Relaxed point defects in Bi2MnO6 (P312)

Each is one defect in a periodic cell, named by the atoms that it adds and removes. Nearby atoms may have rearranged, and its site needn't be the most stable one. Unless it was free, the lattice is the bulk crystal's, which may come from another functional.

One O vacancy (Bi16Mn8O47), relaxed in r2SCAN+U:
71
Lattice="-5.2724 -9.132 0 0 18.2641 0 -5.2724 0 -9.9358" pbc="T T T"
O -5.922 14.018 -9.493
O -8.814 -2.835 -9.432
O -5.945 -1.567 -9.35
O -8.457 0.219 -9.371
O -8.476 2.939 -9.355
O -5.818 4.779 -9.425
O -8.822 6.246 -9.414
O -5.979 7.49 -9.401
O -6.144 1.643 -9.3
O -8.453 9.39 -9.269
O -8.569 -6.261 -9.22
Bi -5.267 12.108 -8.56
Bi -7.743 -1.427 -8.287
Bi -5.156 3.161 -8.284
Mn -5.114 6.184 -8.313
Bi -7.761 7.673 -8.286
Mn -5.131 15.245 -8.335
Mn -7.779 1.619 -8.241
Mn -7.928 10.73 -7.999
O -4.523 13.734 -7.369
O -6.684 -2.893 -7.222
O -4.395 4.789 -7.221
O -6.679 6.218 -7.23
O -4.265 7.484 -7.218
O -6.982 9.341 -7.189
O -4.054 10.827 -7.186
O -4.225 16.512 -7.158
O -7.084 0.177 -7.113
O -6.9 2.93 -7.129
O -4.164 1.711 -7.039
O -6.984 12.012 -7.04
Bi -7.713 -4.521 -5.852
Bi -7.882 4.598 -5.89
Bi -5.217 -0.039 -5.759
Bi -5.041 9.276 -5.826
O -5.796 -4.37 -4.434
O -6.082 -1.673 -4.423
O -3.184 0.216 -4.42
O -6.178 1.602 -4.377
O -3.298 2.92 -4.389
O -5.911 4.725 -4.427
O -3.634 6.238 -4.397
O -5.999 7.442 -4.423
O -6.14 10.804 -4.385
O -3.284 12.058 -4.36
O -3.621 15.438 -4.403
O -3.213 9.343 -4.347
Bi -5.113 3.1 -3.359
Bi -2.483 16.83 -3.358
Mn -5.178 -2.966 -3.333
Mn -2.458 1.592 -3.31
Mn -5.177 6.125 -3.327
Bi -2.578 7.652 -3.284
Mn -2.458 10.716 -3.253
Bi -5.092 12.257 -3.295
O -4.456 -4.309 -2.236
O -4.313 -1.567 -2.222
O -1.778 0.173 -2.203
O -4.032 1.653 -2.237
O -1.591 2.884 -2.199
O -4.455 4.734 -2.233
O -1.451 6.24 -2.234
O -4.35 7.448 -2.198
O -1.788 9.269 -2.176
O -4.004 10.871 -2.16
O -1.504 15.363 -2.21
O -1.538 11.964 -2.144
Bi -5.069 -0.01 -0.961
Bi -2.504 4.603 -0.807
Bi -5.143 9.219 -0.794
Bi -2.482 13.845 -0.836
